Relaxed structures: Pmc21 AlGaN2(100) [wurtzite (11-20)] on P4/nmm WO3(001)

1 cell of AlGaN2(100) on 1 of WO3(001), with [010] along [100]; the film is strained by +4.2% and −2.4% in the plane and +0.0% along its normal. The learned potential PET-MAD placed the film on the substrate, for up to three pairs of terminations. DFT then relaxed up to 6 Å on each side of the interface, with the rest of the substrate held and the rest of the film rigid, and the same atoms of each slab alone.

The strained slab of Pmc21 AlGaN2(100) [wurtzite (11-20)] alone (12 Al, 12 Ga and 24 N atoms), relaxed in r2SCAN+rVV10:
48
Lattice="5.3025 0 0 0 5.3025 0 0 0 30.24" pbc="T T F"
N 4.006 2.59 6.504
N 0.402 5.241 6.503
Al 4.15 0.815 6.708
Al 0.258 3.466 6.708
Ga 1.32 0.694 8.016
Ga 3.088 3.345 8.016
N 3.132 0.048 8.066
N 1.276 2.7 8.067
N 3.99 2.635 9.636
N 0.417 5.286 9.635
Al 3.977 0.7 9.655
Al 0.431 3.351 9.656
N 3.133 0.057 11.212
Ga 1.305 0.704 11.205
N 1.274 2.706 11.213
Ga 3.102 3.358 11.205
Al 3.972 0.703 12.777
N 3.997 2.64 12.779
Al 0.434 3.348 12.779
N 0.411 5.278 12.777
N 3.131 0.064 14.348
Ga 1.302 0.701 14.348
N 1.268 2.7 14.349
Ga 3.097 3.359 14.349
Al 3.972 0.703 15.918
N 3.997 2.64 15.919
Al 0.434 3.348 15.919
N 0.411 5.278 15.918
N 3.131 0.064 17.488
Ga 1.302 0.701 17.488
N 1.268 2.7 17.489
Ga 3.097 3.359 17.489
Al 3.972 0.701 19.053
N 3.992 2.631 19.056
Al 0.429 3.348 19.053
N 0.406 5.279 19.055
N 3.143 0.058 20.625
Ga 1.31 0.702 20.602
N 1.257 2.707 20.626
Ga 3.089 3.356 20.604
Al 3.993 0.69 22.225
N 3.989 2.62 22.205
Al 0.409 3.34 22.226
N 0.412 5.271 22.205
Ga 1.481 0.835 23.552
Ga 2.923 3.486 23.554
N 3.126 0.004 23.721
N 1.275 2.655 23.723

The interface (12 Al, 12 Ga, 24 N, 36 O and 12 W atoms), relaxed in r2SCAN+rVV10:
96
Lattice="5.3025 0 0 0 5.3025 0 0 0 56" pbc="T T F"
O 0 2.65 6.679
W 0.006 2.653 8.364
O 1.351 1.299 8.639
O 3.949 1.298 8.64
O 1.346 4.006 8.629
O 3.942 3.998 8.629
W 2.656 0.001 9.055
O 5.3 2.655 10.687
O 2.653 5.3 10.773
W 0 2.651 12.441
O 1.326 1.326 12.698
O 3.977 1.326 12.698
O 1.326 3.977 12.698
O 3.977 3.977 12.698
W 2.651 0 12.954
O 0 2.651 14.609
O 2.651 0 14.708
W 0 2.651 16.362
O 1.326 1.326 16.618
O 3.977 1.326 16.618
O 1.326 3.977 16.618
O 3.977 3.977 16.618
W 2.651 0 16.875
O 0 2.651 18.529
O 2.651 0 18.628
W 0 2.651 20.282
O 1.326 1.326 20.539
O 3.977 1.326 20.539
O 1.326 3.977 20.539
O 3.977 3.977 20.539
W 2.651 0 20.795
O 0 2.651 22.449
O 2.651 0 22.548
W 0 2.651 24.202
O 1.326 1.326 24.459
O 3.977 1.326 24.459
O 1.326 3.977 24.459
O 3.977 3.977 24.459
W 2.648 5.301 24.741
O 0.035 2.674 26.377
O 2.63 5.293 26.5
W 5.279 2.643 28.097
O 3.979 1.349 28.44
O 1.288 1.339 28.514
O 3.988 3.962 28.473
O 1.294 3.946 28.588
W 2.625 5.292 28.734
O 2.745 0.061 30.458
N 3.646 2.583 32.019
N 0.122 5.245 32.042
Ga 3.716 0.711 32.051
Ga 5.281 3.42 32.187
Al 1.01 0.628 33.51
N 1.042 2.553 33.532
Al 2.761 3.289 33.503
N 2.738 5.21 33.533
Ga 3.642 0.643 35.104
N 3.602 2.65 35.109
Ga 0.128 3.3 35.125
N 0.172 5.301 35.117
Al 1.009 0.642 36.676
N 1.031 2.573 36.679
Al 2.769 3.293 36.676
N 2.747 5.223 36.678
N 0.167 0.009 38.246
Ga 3.64 0.646 38.246
N 3.607 2.645 38.247
Ga 0.133 3.304 38.247
Al 1.008 0.648 39.816
N 1.034 2.585 39.817
Al 2.773 3.293 39.817
N 2.75 5.223 39.816
N 0.167 0.009 41.386
Ga 3.64 0.646 41.386
N 3.607 2.645 41.388
Ga 0.133 3.304 41.388
Al 1.008 0.648 42.956
N 1.034 2.585 42.958
Al 2.773 3.293 42.958
N 2.75 5.223 42.956
N 0.17 0 44.521
Ga 3.645 0.648 44.524
N 3.613 2.648 44.522
Ga 0.136 3.303 44.526
Al 1.014 0.646 46.072
N 1.027 2.58 46.095
Al 2.771 3.295 46.073
N 2.756 5.231 46.095
Ga 3.658 0.636 47.711
N 3.62 2.641 47.663
Ga 0.127 3.289 47.711
N 0.164 5.293 47.661
Al 1.187 0.755 49.01
Al 2.599 3.406 49.012
N 1.046 2.527 49.217
N 2.738 5.179 49.217

The strained slab of Pmc21 AlGaN2(100) [wurtzite (11-20)] alone (12 Al, 12 Ga and 24 N atoms), relaxed in r2SCAN+rVV10:
48
Lattice="5.3025 0 0 0 5.3025 0 0 0 30.24" pbc="T T F"
N 3.619 2.612 6.516
N 0.149 5.263 6.515
Ga 3.806 0.788 6.674
Ga 5.265 3.44 6.674
Al 1.019 0.645 8.006
N 1.027 2.573 8.03
Al 2.749 3.296 8.007
N 2.742 5.224 8.03
N 0.174 0.016 9.616
Ga 3.645 0.662 9.625
N 3.595 2.666 9.616
Ga 0.124 3.314 9.625
Al 1.004 0.658 11.179
N 1.026 2.588 11.184
Al 2.765 3.305 11.181
N 2.741 5.236 11.183
N 0.164 0.023 12.751
Ga 3.637 0.66 12.751
N 3.603 2.659 12.752
Ga 0.13 3.319 12.752
Al 1.005 0.662 14.321
N 1.03 2.599 14.322
Al 2.77 3.308 14.322
N 2.747 5.238 14.321
N 0.164 0.023 15.891
Ga 3.637 0.66 15.891
N 3.603 2.659 15.892
Ga 0.13 3.319 15.892
Al 1.005 0.662 17.461
N 1.03 2.599 17.462
Al 2.77 3.308 17.462
N 2.747 5.238 17.461
N 0.166 0.014 19.025
Ga 3.642 0.662 19.029
N 3.61 2.662 19.026
Ga 0.133 3.317 19.031
Al 1.011 0.66 20.576
N 1.023 2.594 20.599
Al 2.767 3.309 20.578
N 2.752 5.245 20.6
N 0.161 0.005 22.165
Ga 3.654 0.65 22.216
N 3.617 2.655 22.167
Ga 0.123 3.303 22.216
Al 1.183 0.769 23.515
Al 2.595 3.421 23.517
N 1.043 2.542 23.721
N 2.735 5.193 23.722
